Relaxed structures: amorphous Ge29Sn14Se57

A learned potential made each cell by melting and quenching, and DFT then relaxed it at 0 K.

A cell of the glass, with its volume free (29 Ge, 57 Se and 14 Sn atoms), relaxed in r2SCAN+rVV10:
100
Lattice="14.0767 0 0 0 14.0767 0 0 0 14.0767" pbc="T T T"
Se 5.318 7.387 0.107
Se 9.528 12.598 0.398
Ge 6.955 9.146 0.524
Se 2.699 10.152 0.53
Se 8.155 1.842 0.672
Ge 3.521 2.487 0.728
Ge 12.231 5.95 0.703
Ge 4.408 11.817 1.112
Se 12.99 8.118 1.163
Se 13.827 4.31 1.372
Sn 10.691 10.382 1.498
Ge 2.233 0.492 1.65
Se 8.74 8.201 1.658
Sn 7.363 13.491 1.782
Se 11.329 1.385 1.877
Se 10.393 5.172 2.026
Se 6.064 10.58 2.242
Se 6.719 4.87 2.296
Se 13.197 12.042 2.428
Se 2.979 3.998 2.582
Sn 2.008 7.114 2.586
Ge 11.983 3.531 2.709
Se 3.238 12.823 2.915
Ge 8.127 2.812 3.009
Ge 12.87 0.126 3.214
Se 0.796 1.446 3.349
Se 4.553 7.55 3.507
Se 5.927 1.632 3.743
Ge 5.08 3.82 3.665
Se 1.237 9.438 4.109
Se 9.842 11.105 4.052
Se 12.4 7.355 4.454
Ge 9.534 8.655 4.668
Se 12.416 3.498 5.035
Sn 12.336 11.216 5.077
Se 1.554 5.797 5.173
Se 7.131 9.393 5.256
Sn 3.665 10.21 5.264
Se 11.731 13.977 5.3
Ge 3.843 6.54 5.47
Ge 0.342 7.859 5.646
Se 9.107 5.572 5.686
Se 5.814 12.808 5.691
Ge 7.966 0.349 5.792
Ge 11.445 5.58 5.782
Se 5.134 4.617 5.902
Ge 7.243 11.207 6.829
Se 3.552 1.492 6.891
Se 10.652 9.175 7.045
Sn 13.83 0.254 7.124
Se 2.394 11.775 7.13
Se 4.03 8.083 7.248
Ge 6.657 7.886 7.287
Ge 4.108 13.34 7.407
Se 9.003 12.646 7.458
Se 7.352 1.867 7.651
Se 0.394 8.692 7.774
Se 12.26 5.594 7.987
Sn 9.203 4.221 8.161
Se 12.587 12.195 8.326
Se 12.246 1.965 8.743
Ge 12.191 7.994 8.696
Se 6.675 5.295 8.842
Se 6.597 9.986 8.756
Se 1.503 3.751 8.988
Ge 3.402 2.28 9.17
Sn 9.505 9.937 9.41
Ge 7.62 0.127 9.456
Se 5.193 13.107 9.496
Se 1.257 0.181 9.802
Ge 5.287 3.694 9.913
Se 9.319 7.302 10.007
Ge 10.67 0.64 10.31
Ge 0.012 2.302 10.314
Ge 13.709 12.539 10.327
Sn 2.447 6.666 10.367
Se 3.922 9.012 10.849
Ge 8.734 3.665 11.108
Se 1.054 10.865 11.062
Sn 6.551 6.936 11.245
Se 6.599 2.143 11.303
Sn 3.534 0.558 11.389
Se 4.384 5.098 11.643
Se 12.217 13.494 11.958
Se 10.448 2.285 12.151
Se 11.073 9.941 12.211
Ge 9.155 11.676 12.205
Se 11.967 6.112 12.405
Ge 9.8 7.72 12.428
Se 7.2 10.095 12.471
Ge 13.366 8.315 12.76
Se 2.137 2.971 12.96
Se 7.974 5.15 12.958
Ge 3.498 8.467 13.044
Se 1.743 6.874 13.077
Sn 13.505 1.837 13.161
Sn 0.193 11.184 13.616
Se 1.273 13.698 13.696
Se 5.469 13.397 13.845
Sn 6.179 3.399 14.034

A cell of the glass, with its volume free (29 Ge, 57 Se and 14 Sn atoms), relaxed in r2SCAN+rVV10:
100
Lattice="14.0302 0 0 0 14.0302 0 0 0 14.0302" pbc="T T T"
Ge 6.441 4.172 0.074
Ge 3.318 8.727 0.078
Ge 0.409 6.853 0.195
Ge 7.04 7.99 0.19
Sn 10.613 5.527 0.269
Ge 8.998 9.836 0.626
Se 12.168 1.571 0.911
Se 6.185 1.001 1.229
Ge 13.604 3.486 1.236
Se 11.149 8.188 1.297
Se 1.481 9.715 1.254
Se 5.167 8.906 1.489
Se 1.73 2.764 1.673
Se 7.875 6.213 1.785
Ge 6.624 12.555 1.834
Se 9.322 12.951 1.823
Sn 0.774 13.99 1.95
Se 12.659 11.695 2.462
Se 3.384 12.619 2.579
Ge 0.078 6.722 2.717
Sn 8.946 1.536 2.773
Ge 5.704 5.216 2.853
Se 12.631 4.776 3.002
Se 8.273 9.888 3.079
Ge 2.045 10.695 3.368
Se 2.232 6.045 3.492
Ge 10.885 12.751 3.641
Ge 7.949 7.673 3.708
Se 4.044 2.073 3.852
Se 11.297 0.926 4.322
Se 7.202 3.82 4.294
Se 13.412 8.285 4.39
Sn 1.594 3.435 4.524
Se 5.777 7.177 4.523
Ge 13.819 10.864 4.493
Ge 3.151 14.007 4.542
Se 0.816 0.088 4.718
Se 7.453 0.488 4.948
Se 3.465 9.639 4.908
Se 9.596 6.57 4.988
Se 10.097 11.406 5.447
Sn 6.56 11.948 5.55
Ge 5.719 2.379 5.794
Sn 1.78 7.241 5.987
Ge 9.376 1.714 6.251
Se 3.628 4.845 6.297
Se 4.31 13.345 6.485
Sn 7.187 5.744 6.552
Ge 10.221 8.383 6.783
Se 7.681 8.802 6.849
Se 13.468 5.68 6.86
Sn 2.425 11.147 6.993
Sn 10.808 4.236 7.449
Ge 11.001 12.376 7.449
Se 0.716 2.082 7.461
Se 13.393 12.568 7.46
Se 8.182 3.173 8.128
Se 10.045 0.36 8.194
Se 7.108 12.33 8.226
Se 4.328 9.643 8.355
Ge 0.158 4.118 8.48
Se 9.869 6.566 8.51
Ge 3.746 4.53 8.624
Ge 6.703 10.067 8.585
Se 0.957 9.134 8.674
Se 10.729 10.534 8.956
Ge 13.73 0.519 9.113
Se 4.384 2.333 9.098
Se 5.296 6.318 9.116
Se 1.889 13.177 9.612
Sn 12.285 6.761 9.75
Se 12.211 3.952 9.855
Se 1.803 5.137 9.889
Sn 13.637 11.134 9.894
Ge 2.974 8.261 10.054
Sn 6.571 3.179 10.301
Ge 7.206 5.853 10.654
Se 7.304 9.517 10.822
Sn 9.137 11.751 10.827
Se 6.977 0.679 11.281
Se 11.029 0.682 11.377
Ge 5.517 11.435 11.566
Se 0.786 2.043 11.949
Se 10.321 7.019 11.937
Ge 1.756 13.889 11.852
Se 3.401 9.997 12.058
Se 13.875 8.439 12.526
Ge 12.898 0.801 12.75
Se 4.518 3.244 12.748
Se 11.008 10.942 12.689
Se 8.609 3.739 12.812
Se 5.843 6.354 12.778
Ge 5.348 1.088 13.043
Se 14.025 12.707 12.972
Ge 11.566 8.695 13.061
Sn 9.029 1.123 13.247
Se 3.695 13.408 13.161
Se 13.358 4.864 13.299
Se 7.061 11.691 13.552
Se 2.688 6.456 13.683

A cell of the glass, with its volume free (29 Ge, 57 Se and 14 Sn atoms), relaxed in r2SCAN+rVV10:
100
Lattice="14.1606 0 0 0 14.1606 0 0 0 14.1606" pbc="T T T"
Se 7.573 11.516 0.352
Ge 5.309 12.245 0.45
Se 1.715 4.769 0.468
Se 9.719 8.051 0.723
Ge 5.258 0.559 0.84
Se 2.947 1.141 1.013
Ge 11.305 6.353 1.131
Sn 5.046 8.611 1.147
Se 13.458 7.196 1.561
Sn 12.143 9.841 1.564
Sn 10.682 2.866 1.784
Ge 8.106 6.336 1.811
Se 4.105 11.008 2.023
Sn 13.926 14.027 2.029
Se 10.153 11.938 2.344
Se 13.32 3.179 2.377
Sn 4.25 4.355 2.522
Se 0.229 11.316 2.507
Ge 8.09 0.228 2.668
Se 6.035 1.613 2.834
Se 10.201 5.3 3.011
Se 3.809 7.176 3.193
Se 7.495 8.245 3.31
Ge 11.551 13.557 3.392
Se 9.915 1.248 4.036
Se 7.315 12.513 4.004
Se 11.66 8.96 4.217
Se 6.417 4.696 4.282
Ge 0.029 2.834 4.521
Ge 5.876 6.948 4.466
Se 0.578 0.509 4.733
Ge 9.955 10.751 4.711
Se 2.217 3.719 4.834
Se 0.328 7.09 4.806
Ge 13.563 10.448 4.928
Ge 5.316 10.029 5.432
Se 11.874 12.362 5.497
Se 3.699 13.971 5.494
Ge 2.433 6.083 5.708
Ge 6.114 13.512 5.76
Se 2.866 10.147 5.908
Se 12.57 3.512 6.163
Se 6.862 1.468 6.414
Se 5.543 7.822 6.62
Ge 13.643 7.133 6.961
Ge 2.799 12.202 6.983
Ge 13.632 0.33 7.052
Sn 4.155 2.006 7.261
Se 11.366 6.487 7.286
Se 6.385 11.655 7.342
Se 9.656 13.701 7.677
Se 9.648 9.924 7.772
Se 0.657 12.473 7.839
Se 9.383 3.218 7.857
Ge 14.03 3.693 8.026
Ge 7.229 4.478 8.002
Se 1.124 5.754 8.114
Se 13.56 9.233 8.093
Se 1.201 1.796 8.307
Se 8.147 6.81 8.541
Ge 11.368 8.499 8.572
Ge 4.518 12.354 8.722
Ge 9.797 11.908 9.143
Sn 7.891 1.008 9.164
Se 4.66 0.401 9.438
Sn 11.932 0.768 9.686
Se 12.942 3.812 10.148
Sn 10.36 3.943 10.127
Se 11.978 11.955 10.125
Ge 6.083 6.437 10.267
Se 6.444 3.84 10.363
Ge 9.418 6.408 10.532
Se 2.158 9.902 10.509
Se 8.094 12.145 10.734
Ge 4.253 11.028 10.808
Se 11.199 7.964 10.896
Se 3.055 6.123 11.103
Se 9.968 1.766 11.429
Se 3.422 2.678 11.624
Se 5.482 9.197 11.728
Se 1.336 13.595 11.719
Ge 13.293 0.411 12.009
Ge 3.203 8.332 11.957
Se 7.77 6.748 12.182
Sn 8.815 10.111 12.383
Se 4.347 12.737 12.449
Ge 11.52 11.279 12.514
Se 13.426 9.852 12.826
Ge 1.997 1.341 12.966
Sn 7.617 3.86 12.977
Ge 3.35 4.633 12.988
Se 6.556 1.171 13.097
Sn 14.072 6.33 13.203
Se 14.035 2.302 13.292
Se 11.6 4.868 13.508
Se 12.138 13.303 13.753
Sn 1.385 11.18 13.983
Se 5.4 5.134 14.089
Se 2.36 8.435 14.143
Sn 8.791 13.988 14.101

A cell of the glass, with its volume free (29 Ge, 57 Se and 14 Sn atoms), relaxed in r2SCAN+rVV10:
100
Lattice="14.179 0 0 0 14.179 0 0 0 14.179" pbc="T T T"
Sn 9.84 12.031 0.142
Se 11.472 0.004 0.611
Ge 10.905 2.289 0.557
Se 4.351 5.656 0.785
Ge 12.532 5.382 1.016
Se 12.312 11 1.034
Ge 4.324 8.323 1.241
Se 1.916 8.689 1.196
Se 1.476 13.253 1.83
Se 0.684 5.019 1.917
Sn 11.141 8.65 1.979
Se 7.806 8.677 2.024
Ge 5.387 13.193 2.103
Se 7.741 13.018 2.278
Ge 13.417 1.492 2.731
Se 11.272 2.917 2.893
Se 7.256 4.893 3.035
Ge 1.373 7.188 3.026
Se 4.737 11.094 2.952
Se 4.645 1.063 3.107
Ge 4.946 5.469 3.089
Sn 13.697 11.595 3.263
Ge 2.366 0.386 3.581
Ge 8.13 6.993 3.607
Se 13.456 8.298 3.703
Sn 9.823 0.302 3.756
Se 4.793 7.732 3.831
Se 10.424 6.401 3.967
Sn 7.483 10.7 4.043
Se 1.108 2.293 4.183
Se 10.538 10.3 4.152
Sn 2.383 10.775 4.326
Se 12.656 13.955 4.36
Se 7.694 1.92 4.833
Se 3.875 4.213 4.783
Ge 10.196 8.299 5.429
Se 2.671 13.219 5.527
Se 13.486 5.055 5.709
Sn 2.845 7.062 5.712
Ge 5.697 0.582 5.845
Se 7.822 7.94 5.822
Ge 13.803 7.591 6.083
Ge 5.892 4.761 6.327
Ge 9.337 13.329 6.401
Se 3.578 9.728 6.488
Se 6.974 12.722 6.475
Sn 11.403 3.009 6.643
Se 13.753 11.39 6.574
Sn 0.229 14.065 6.653
Ge 8.113 2.482 7.107
Se 11.655 8.134 7.224
Se 9.194 4.578 7.361
Se 2.206 3.224 7.624
Ge 0.122 4.421 7.849
Se 9.963 11.477 7.918
Se 5.93 2.73 7.961
Se 4.688 6.249 8.002
Se 9.553 0.94 8.144
Sn 1.54 9.753 8.403
Ge 12.295 11.52 8.437
Se 12.603 3.277 8.97
Ge 2.962 4.968 9.036
Ge 5.402 9.135 8.982
Se 2.323 12.479 9.063
Se 0.927 6.213 9.223
Ge 9.028 8.429 9.239
Se 12.715 13.714 9.363
Se 5.893 11.67 9.703
Se 12.862 9.72 9.871
Sn 8.166 4.736 10.024
Se 10.435 6.461 10.049
Se 3.392 8.815 10.445
Ge 0.657 13.42 10.457
Se 6.984 7.847 10.585
Se 0.923 1.64 10.815
Se 4.678 0.746 11.01
Se 3.878 4.41 11.147
Ge 9.441 10.171 11.08
Se 9.587 2.707 11.202
Sn 3.693 11.368 11.389
Ge 7.313 11.383 11.587
Ge 3.015 2.254 11.804
Se 10.945 11.949 11.753
Se 8.075 13.629 12.141
Ge 12.925 10.431 12.315
Se 0.469 12.285 12.499
Sn 10.641 6.689 12.579
Ge 6.124 0.536 12.92
Ge 6.926 8.1 13.202
Se 9.405 8.926 13.207
Se 13.033 6.996 13.275
Ge 8.975 3.11 13.404
Se 6.123 10.453 13.416
Se 12.654 3.415 13.552
Ge 2.036 5.091 13.966
Se 8.919 5.436 14.03
Se 6.739 2.508 14.117
Se 2.675 2.58 14.145
Se 4.514 13.447 14.089
Sn 0.109 0.964 14.163

A cell of the glass, with its volume free (29 Ge, 57 Se and 14 Sn atoms), relaxed in r2SCAN+rVV10:
100
Lattice="14.1232 0 0 0 14.1232 0 0 0 14.1232" pbc="T T T"
Se 13.333 6.167 0.183
Se 3.536 1.388 0.596
Se 4.305 11.677 0.635
Ge 8.931 9.512 0.811
Se 9.241 7.19 0.871
Ge 1.419 0.404 1.073
Se 13.757 1.984 1.099
Ge 8.386 3.857 1.283
Ge 4.889 9.532 1.438
Se 8.389 1.212 1.485
Se 10.895 3.969 1.599
Se 2.493 4.994 1.586
Ge 10.591 11.166 1.641
Ge 6.647 12.435 1.64
Sn 1.735 11.106 1.807
Se 12.66 9.871 1.913
Sn 11.5 6.617 2.265
Ge 3.5 2.955 2.399
Se 7.124 9.966 2.385
Ge 10.562 0.562 2.857
Sn 0.223 4.035 2.897
Sn 5.099 6.301 2.879
Se 3.695 8.76 3.243
Se 1.737 13.507 3.219
Se 5.618 3.151 3.423
Se 9.746 12.349 3.484
Ge 13.386 13.076 3.68
Se 5.775 13.412 3.728
Se 2.048 2.522 4.215
Se 7.462 6.983 4.268
Se 0.009 7.492 4.297
Ge 12.81 9.502 4.279
Sn 8.371 4.485 4.5
Se 10.477 9.231 4.777
Se 9.547 1.365 5.068
Se 3.719 5.875 5.196
Se 0.081 11.156 5.21
Se 13.492 0.873 5.303
Sn 3.993 12.207 5.506
Ge 4.299 3.494 5.638
Se 10.865 5.239 5.677
Ge 7.184 12.938 5.801
Se 6.087 10.514 5.993
Ge 11.401 0.59 6.292
Ge 10.52 7.478 6.353
Sn 6.008 6.828 6.562
Ge 0.104 6.989 6.629
Se 6.948 4.147 6.793
Se 5.266 0.149 6.858
Se 0.196 4.699 7.076
Se 11.295 12.504 7.149
Se 2.025 8.119 7.434
Se 8.722 7.657 7.81
Se 12.395 7.998 7.8
Ge 8.442 10.194 7.968
Sn 0.105 12.392 8.019
Ge 4.999 9.565 8.104
Se 11.357 2.071 8.221
Sn 11.943 5.018 8.321
Se 1.286 1.094 8.481
Se 3.634 11.731 8.713
Ge 8.141 4.368 9.062
Ge 5.681 13.125 9.117
Ge 13.293 1.382 9.478
Se 3.066 3.98 9.581
Se 10.547 10.389 9.579
Sn 10.157 13.136 9.596
Ge 1.462 8.433 9.712
Se 6.813 9.843 9.749
Se 6.644 2.387 9.912
Se 6.402 6.008 9.863
Se 0.532 10.542 10.243
Se 12.814 13.355 10.436
Ge 5.147 4.138 10.626
Se 3.641 8.272 10.681
Ge 2.301 1.867 10.774
Se 0.085 6.779 10.764
Se 4.339 0.175 10.997
Se 10.192 6.897 11.127
Se 13.541 3.005 11.163
Sn 3.077 11.12 11.354
Ge 10.251 9.177 11.601
Se 7.704 13.459 12.219
Ge 6.226 1.375 12.317
Se 10.735 1.659 12.361
Sn 7.74 6.682 12.403
Se 8.314 10.064 12.707
Ge 13.127 0.964 12.756
Ge 13.683 7.944 12.815
Se 12.2 9.801 12.82
Se 8.348 4.029 12.886
Sn 2.228 4.579 12.913
Ge 3.016 7.334 12.916
Se 4.91 4.361 12.962
Sn 11.088 4.462 12.986
Ge 9.354 0.197 13.643
Se 1.495 9.124 13.574
Se 5.204 7.938 13.845
Se 0.921 12.726 13.787
Se 11.156 12.772 14.068

A cell of the glass, with its volume free (29 Ge, 57 Se and 14 Sn atoms), relaxed in r2SCAN+rVV10:
100
Lattice="14.0985 0 0 0 14.0985 0 0 0 14.0985" pbc="T T T"
Se 10.025 4.179 0.206
Se 1.608 11.728 0.249
Sn 7.305 0.277 0.307
Se 3.442 0.819 0.291
Ge 4.039 12.371 0.257
Se 13.835 1.581 0.448
Se 3.486 5.84 0.407
Se 12.804 9.335 0.757
Sn 11.383 0.643 0.878
Ge 8.933 10.749 0.974
Ge 11.434 11.253 1.219
Se 13.679 5.283 1.274
Ge 11.349 5.669 1.449
Ge 10.884 8.062 1.503
Sn 1.563 13.857 2.062
Ge 4.985 0.913 2.231
Se 9.067 13.583 2.236
Sn 1.276 8.299 2.274
Se 7.855 6.676 2.417
Ge 13.784 3.044 2.475
Se 7.132 10.184 2.491
Se 2.171 3.18 2.614
Se 4.279 12.757 2.899
Ge 10.589 2.511 3.013
Se 12.427 12.692 2.956
Se 8.146 2.776 3.154
Se 3.951 7.913 3.584
Se 10.547 9.037 3.611
Se 11.051 4.892 3.799
Ge 8.603 4.995 3.825
Se 1.194 10.597 3.86
Se 5.41 4.337 4.095
Ge 8.147 8.509 4.145
Se 13.78 7.215 4.153
Ge 10.498 13.386 4.234
Sn 7.111 12.265 4.353
Ge 2.157 4.13 4.804
Ge 3.797 5.978 4.903
Se 10.919 1.384 5.179
Ge 3.39 9.933 5.244
Se 0.196 0.066 5.378
Ge 0.255 9.081 5.45
Se 9.558 11.796 5.642
Se 0.022 4.072 5.845
Se 6.511 0.704 6.055
Se 8.459 5.495 6.141
Se 3.181 2.42 6.184
Ge 6.245 4.614 6.293
Se 6.085 10.88 6.475
Ge 0.869 1.942 6.574
Se 12.76 10.458 6.629
Se 2.049 8.436 6.832
Se 4.698 6.24 7.114
Se 2.381 12.398 7.348
Ge 9.111 0.177 7.503
Ge 6.459 2.523 7.59
Se 11.65 3.647 7.648
Ge 14.025 12.8 7.57
Sn 5.379 13.119 7.915
Se 10.876 7.445 8.035
Ge 8.238 10.545 8.004
Se 8.659 2.528 8.471
Ge 12.537 9.214 8.812
Se 0.706 1.658 8.987
Ge 12.004 5.581 8.988
Se 11.376 0.084 9.102
Ge 12.431 2.153 9.321
Sn 2.814 4.003 9.289
Se 7.826 12.777 9.267
Se 0.245 5.806 9.394
Se 5.078 2.301 9.51
Se 3.89 9.667 9.526
Se 7.175 8.865 9.565
Ge 2.603 11.661 9.601
Sn 1.105 8.536 9.784
Se 10.797 10.568 9.901
Se 0.389 11.41 10.442
Sn 9.558 8.263 10.66
Sn 7.528 2.325 11.027
Se 8.616 4.986 11.036
Se 4.537 6.186 11.044
Ge 11.04 5.018 11.147
Se 3.644 13.166 11.104
Sn 5.714 10.68 11.237
Sn 9.994 12.955 11.42
Se 12.221 2.963 11.569
Se 2.628 2.985 11.845
Sn 1.117 13.422 12.216
Sn 0.325 5.514 12.401
Se 11.967 6.793 12.391
Se 1.306 8.191 12.604
Ge 4.221 4.463 12.704
Ge 3.59 7.562 12.835
Se 9.419 1.31 13.119
Se 7.825 11.887 13.285
Se 12.059 12.618 13.422
Se 6.253 3.447 13.475
Se 5.043 9.253 13.485
Ge 7.94 5.49 13.559
Se 9.245 8.654 13.933
